Relaxed structures from a DFT study of the reaction P (adatom) + Si (top layer) → P (top layer) + Si (adatom) (an adatom's exchange into the top layer) on clean Si0.75Ge0.25(001)-2×1, strained to the lattice of Si (−1.0%)

They can include metastable forms and reference structures, such as a clean host or a free molecule. Learned potentials proposed many of the starting structures, and made any amorphous part.

A slab (Ge27H32PSi85, net moment 1 μB), relaxed in r2SCAN+rVV10 with the first 64 atoms held:
145
Lattice="15.3748 0 0 0 15.3748 0 0 0 22.5" pbc="T T F"
H 1.922 0.796 6.033
H 5.766 0.796 6.033
H 9.609 0.796 6.033
H 13.453 0.758 6
H 1.922 3.047 6.033
H 5.766 3.047 6.033
H 9.609 3.047 6.033
H 13.453 3.085 6
H 1.922 4.64 6.033
H 5.766 4.64 6.033
H 9.609 4.602 6
H 13.453 4.602 6
H 1.922 6.891 6.033
H 5.766 6.891 6.033
H 9.609 6.929 6
H 13.453 6.929 6
H 1.922 8.446 6
H 5.766 8.483 6.033
H 9.609 8.483 6.033
H 13.453 8.483 6.033
H 5.766 10.735 6.033
H 9.609 10.735 6.033
H 13.453 10.735 6.033
H 1.922 10.773 6
H 1.922 12.327 6.033
H 5.766 12.327 6.033
H 9.609 12.327 6.033
H 13.453 12.327 6.033
H 1.922 14.579 6.033
H 5.766 14.579 6.033
H 9.609 14.579 6.033
H 13.453 14.579 6.033
Si 1.922 1.922 7.009
Si 5.766 1.922 7.009
Si 9.609 1.922 7.009
Ge 13.453 1.922 7.009
Si 1.922 5.766 7.009
Si 5.766 5.766 7.009
Ge 9.609 5.766 7.009
Ge 13.453 5.766 7.009
Ge 1.922 9.609 7.009
Si 5.766 9.609 7.009
Si 9.609 9.609 7.009
Si 13.453 9.609 7.009
Si 1.922 13.453 7.009
Si 5.766 13.453 7.009
Si 9.609 13.453 7.009
Si 13.453 13.453 7.009
Si 0 1.922 8.391
Ge 3.844 1.922 8.391
Si 7.687 1.922 8.391
Si 11.531 1.922 8.391
Ge 0 5.766 8.391
Si 3.844 5.766 8.391
Si 7.687 5.766 8.391
Si 11.531 5.766 8.391
Si 0 9.609 8.391
Si 3.844 9.609 8.391
Si 7.687 9.609 8.391
Si 11.531 9.609 8.391
Ge 0 13.453 8.391
Ge 3.844 13.453 8.391
Si 7.687 13.453 8.391
Si 11.531 13.453 8.391
Si 7.639 3.845 9.739
Si 11.586 3.846 9.733
Si 0.003 7.727 9.742
Si 3.854 7.692 9.745
Si 11.565 11.527 9.748
Si 7.648 0.008 9.778
Ge 11.541 0.001 9.804
Si 15.314 0.028 9.789
Si 0.004 3.806 9.755
Si 3.88 3.864 9.76
Ge 7.628 7.685 9.796
Ge 11.518 7.687 9.781
Si 3.879 11.511 9.755
Si 7.709 11.523 9.75
Si 15.373 11.503 9.771
Ge 3.863 15.37 9.852
Si 1.942 3.835 11.047
Si 1.916 7.699 11.045
Si 1.949 11.522 11.041
Si 9.566 0.014 11.121
Ge 9.617 3.825 11.059
Si 13.487 3.776 11.149
Si 9.576 7.672 11.139
Si 9.647 11.501 11.068
Si 1.854 15.369 11.101
Si 5.761 3.835 11.182
Si 5.694 7.685 11.217
Ge 13.493 7.765 11.203
Ge 5.796 11.566 11.21
Si 13.444 0.024 11.272
Ge 13.467 11.534 11.251
Si 5.791 15.365 11.271
Si 1.906 1.929 12.402
Si 9.481 5.747 12.446
Si 1.892 5.766 12.364
Si 1.921 9.615 12.388
Si 1.928 13.426 12.401
Si 9.611 13.431 12.388
Si 9.58 1.926 12.482
Ge 13.579 5.728 12.51
Si 9.668 9.589 12.453
Ge 5.682 5.751 12.632
Ge 5.759 1.94 12.678
Si 13.397 1.954 12.665
Ge 5.724 9.599 12.665
Si 13.445 9.622 12.738
Si 5.794 13.472 12.688
Si 13.494 13.487 12.665
Si 11.516 5.788 13.641
Si 3.702 2.082 13.933
Si 3.662 5.655 13.927
Si 0.126 5.879 13.94
Si 0.111 9.521 13.928
Si 7.779 9.582 13.911
Si 3.76 13.33 13.912
Si 0.11 13.549 13.946
Si 7.82 13.54 13.941
Ge 0.047 1.828 13.972
Si 11.423 2.103 14.015
Ge 7.688 5.635 14.026
Si 11.441 9.643 14.036
Si 3.696 9.718 13.962
Ge 11.459 13.38 13.957
Ge 7.793 1.973 14.054
Ge 2.87 0.004 14.729
Si 10.5 0.06 14.717
Si 1.002 3.865 14.709
Si 2.809 7.692 14.664
Si 0.987 11.538 14.694
Si 8.729 11.541 14.695
Si 10.691 7.577 14.993
Si 10.458 4.061 15.058
Si 8.349 7.663 15.079
Si 3.221 3.867 15.425
Si 0.591 7.705 15.393
Si 10.932 11.509 15.45
Si 8.298 15.363 15.37
Ge 3.273 11.546 15.541
Si 0.576 15.336 15.455
Ge 8.104 3.827 15.688
P 11.735 5.752 15.897

A slab (Ge27H32PSi85, net moment 1 μB), relaxed in r2SCAN+rVV10 with the first 64 atoms held:
145
Lattice="15.3748 0 0 0 15.3748 0 0 0 25" pbc="T T F"
H 1.922 0.796 6.033
H 5.766 0.796 6.033
H 9.609 0.796 6.033
H 13.453 0.758 6
H 1.922 3.047 6.033
H 5.766 3.047 6.033
H 9.609 3.047 6.033
H 13.453 3.085 6
H 1.922 4.64 6.033
H 5.766 4.64 6.033
H 9.609 4.602 6
H 13.453 4.602 6
H 1.922 6.891 6.033
H 5.766 6.891 6.033
H 9.609 6.929 6
H 13.453 6.929 6
H 1.922 8.446 6
H 5.766 8.483 6.033
H 9.609 8.483 6.033
H 13.453 8.483 6.033
H 5.766 10.735 6.033
H 9.609 10.735 6.033
H 13.453 10.735 6.033
H 1.922 10.773 6
H 1.922 12.327 6.033
H 5.766 12.327 6.033
H 9.609 12.327 6.033
H 13.453 12.327 6.033
H 1.922 14.579 6.033
H 5.766 14.579 6.033
H 9.609 14.579 6.033
H 13.453 14.579 6.033
Si 1.922 1.922 7.009
Si 5.766 1.922 7.009
Si 9.609 1.922 7.009
Ge 13.453 1.922 7.009
Si 1.922 5.766 7.009
Si 5.766 5.766 7.009
Ge 9.609 5.766 7.009
Ge 13.453 5.766 7.009
Ge 1.922 9.609 7.009
Si 5.766 9.609 7.009
Si 9.609 9.609 7.009
Si 13.453 9.609 7.009
Si 1.922 13.453 7.009
Si 5.766 13.453 7.009
Si 9.609 13.453 7.009
Si 13.453 13.453 7.009
Si 0 1.922 8.391
Ge 3.844 1.922 8.391
Si 7.687 1.922 8.391
Si 11.531 1.922 8.391
Ge 0 5.766 8.391
Si 3.844 5.766 8.391
Si 7.687 5.766 8.391
Si 11.531 5.766 8.391
Si 0 9.609 8.391
Si 3.844 9.609 8.391
Si 7.687 9.609 8.391
Si 11.531 9.609 8.391
Ge 0 13.453 8.391
Ge 3.844 13.453 8.391
Si 7.687 13.453 8.391
Si 11.531 13.453 8.391
Si 7.611 3.846 9.743
Si 11.556 3.843 9.735
Si 3.894 7.692 9.749
Si 11.532 11.533 9.744
Ge 11.563 0.001 9.796
Si 15.372 0.015 9.756
Si 15.347 3.83 9.751
Si 3.844 3.869 9.765
Si 0.011 7.711 9.777
Ge 7.686 7.68 9.809
Ge 11.572 7.684 9.793
Si 3.842 11.507 9.762
Si 7.668 11.535 9.755
Si 15.342 11.507 9.77
Ge 3.901 15.369 9.836
Si 7.661 15.373 9.757
Si 1.962 7.695 11.047
Si 1.906 0.007 11.08
Si 1.894 3.842 11.052
Ge 9.581 3.847 11.067
Si 13.455 3.858 11.145
Si 1.902 11.526 11.054
Si 9.608 11.537 11.062
Si 9.574 15.372 11.093
Si 5.721 3.86 11.183
Si 5.752 7.691 11.219
Si 9.65 7.658 11.158
Ge 5.746 11.547 11.227
Ge 13.421 11.525 11.243
Si 13.517 15.353 11.199
Ge 13.512 7.697 11.294
Si 5.824 15.351 11.255
Si 1.89 1.927 12.395
Si 9.46 1.9 12.431
Si 1.908 5.767 12.378
Si 1.922 9.611 12.397
Si 9.634 9.624 12.412
Si 1.917 13.455 12.387
Si 9.577 13.461 12.416
Si 13.52 1.937 12.472
Si 9.651 5.739 12.502
Ge 5.687 1.941 12.626
Ge 13.443 5.692 12.734
Ge 5.733 5.772 12.653
Ge 5.778 9.581 12.705
Si 13.456 9.625 12.735
Si 5.77 13.463 12.682
Si 13.506 13.486 12.651
Si 11.502 1.991 13.613
Si 3.673 1.833 13.931
Si 3.695 5.874 13.936
Si 0.113 13.328 13.929
Si 7.786 13.348 13.934
Si 3.736 13.596 13.906
Ge 0.029 2.034 13.966
Ge 7.681 2.051 14.022
Si 0.141 5.644 13.957
Ge 7.769 5.663 14.026
Si 3.714 9.461 13.955
Si 11.433 9.484 13.976
Si 0.116 9.726 13.95
Si 7.847 9.715 13.959
Ge 11.482 13.545 13.984
Si 11.412 5.714 14.072
Si 2.813 3.857 14.672
Si 0.992 7.689 14.68
Si 8.721 7.701 14.715
Ge 2.872 11.538 14.739
Si 10.492 11.493 14.734
Si 0.966 15.354 14.686
Si 10.583 0.19 14.985
Si 10.536 3.695 15.036
Si 8.253 15.356 15.027
Si 10.931 7.648 15.407
Si 3.203 7.667 15.415
Si 0.571 11.536 15.436
Si 8.274 11.54 15.406
Ge 3.251 0.013 15.527
Si 0.612 3.872 15.467
Ge 8.171 3.838 15.688
P 11.73 1.911 15.875

A slab (Ge27H32PSi85, net moment 1 μB), relaxed in r2SCAN+rVV10 with the first 64 atoms held:
145
Lattice="15.3748 0 0 0 15.3748 0 0 0 25" pbc="T T F"
H 1.922 0.796 6.033
H 5.766 0.796 6.033
H 9.609 0.796 6.033
H 13.453 0.758 6
H 1.922 3.047 6.033
H 5.766 3.047 6.033
H 9.609 3.047 6.033
H 13.453 3.085 6
H 1.922 4.64 6.033
H 5.766 4.64 6.033
H 9.609 4.602 6
H 13.453 4.602 6
H 1.922 6.891 6.033
H 5.766 6.891 6.033
H 9.609 6.929 6
H 13.453 6.929 6
H 1.922 8.446 6
H 5.766 8.483 6.033
H 9.609 8.483 6.033
H 13.453 8.483 6.033
H 5.766 10.735 6.033
H 9.609 10.735 6.033
H 13.453 10.735 6.033
H 1.922 10.773 6
H 1.922 12.327 6.033
H 5.766 12.327 6.033
H 9.609 12.327 6.033
H 13.453 12.327 6.033
H 1.922 14.579 6.033
H 5.766 14.579 6.033
H 9.609 14.579 6.033
H 13.453 14.579 6.033
Si 1.922 1.922 7.009
Si 5.766 1.922 7.009
Si 9.609 1.922 7.009
Ge 13.453 1.922 7.009
Si 1.922 5.766 7.009
Si 5.766 5.766 7.009
Ge 9.609 5.766 7.009
Ge 13.453 5.766 7.009
Ge 1.922 9.609 7.009
Si 5.766 9.609 7.009
Si 9.609 9.609 7.009
Si 13.453 9.609 7.009
Si 1.922 13.453 7.009
Si 5.766 13.453 7.009
Si 9.609 13.453 7.009
Si 13.453 13.453 7.009
Si 0 1.922 8.391
Ge 3.844 1.922 8.391
Si 7.687 1.922 8.391
Si 11.531 1.922 8.391
Ge 0 5.766 8.391
Si 3.844 5.766 8.391
Si 7.687 5.766 8.391
Si 11.531 5.766 8.391
Si 0 9.609 8.391
Si 3.844 9.609 8.391
Si 7.687 9.609 8.391
Si 11.531 9.609 8.391
Ge 0 13.453 8.391
Ge 3.844 13.453 8.391
Si 7.687 13.453 8.391
Si 11.531 13.453 8.391
Si 7.604 3.84 9.73
Si 11.54 3.827 9.724
Si 7.658 11.531 9.739
Si 11.551 11.526 9.749
Si 7.666 0.001 9.756
Ge 11.579 0.002 9.798
Si 15.35 0.033 9.784
Si 15.338 3.819 9.761
Si 3.842 3.867 9.767
Si 0.029 7.712 9.771
Si 3.903 7.692 9.754
Ge 7.684 7.692 9.793
Ge 11.563 7.697 9.772
Si 3.828 11.504 9.775
Si 15.36 11.501 9.772
Ge 3.886 0.005 9.855
Si 9.599 11.511 11.025
Si 1.886 0.032 11.118
Si 9.588 0.002 11.079
Ge 9.564 3.838 11.052
Si 13.42 3.788 11.135
Si 1.896 3.861 11.06
Si 1.976 7.718 11.059
Si 9.641 7.684 11.13
Si 1.897 11.511 11.097
Si 5.733 3.863 11.175
Si 5.774 7.703 11.216
Ge 13.507 7.73 11.238
Ge 5.748 11.546 11.217
Ge 13.457 11.489 11.25
Si 13.498 0.011 11.264
Si 5.834 15.355 11.259
Si 9.568 13.436 12.35
Si 9.583 1.884 12.447
Si 1.875 1.977 12.444
Si 1.993 5.784 12.381
Si 9.653 5.757 12.428
Si 9.641 9.632 12.42
Si 1.912 13.466 12.407
Si 1.906 9.595 12.459
Ge 5.739 1.951 12.632
Si 13.406 1.95 12.626
Ge 13.383 5.693 12.564
Ge 5.807 5.772 12.633
Si 13.533 13.455 12.629
Ge 5.79 9.595 12.706
Si 5.762 13.463 12.675
Si 13.513 9.591 12.771
Si 0.07 5.747 13.713
Si 3.714 1.843 13.933
Si 11.414 2.085 13.886
Si 11.408 5.704 13.937
Si 3.796 5.951 13.922
Si 7.784 13.3 13.908
Ge 11.481 13.459 13.868
Si 3.733 13.588 13.912
Ge 15.372 2.047 14.031
Ge 7.75 2.13 14.04
Ge 7.848 5.682 14.012
Si 11.471 9.442 13.972
Si 3.738 9.456 13.961
Si 7.853 9.738 13.975
Si 0.111 13.309 13.959
Si 0.16 9.561 14.054
Si 8.51 0.005 14.613
Si 2.996 3.921 14.632
Si 8.773 7.731 14.686
Si 10.519 11.44 14.71
Ge 2.88 11.52 14.745
Si 0.961 15.344 14.728
Si 10.793 0.083 14.976
Si 0.95 7.549 15.136
P 11.085 3.861 15.232
Si 0.739 4.03 15.254
Si 10.991 7.588 15.356
Si 0.594 11.486 15.423
Si 8.299 11.549 15.443
Ge 3.259 0.017 15.518
Si 3.321 7.675 15.46
Ge 8.614 3.892 15.647
Si 14.881 5.926 16.044
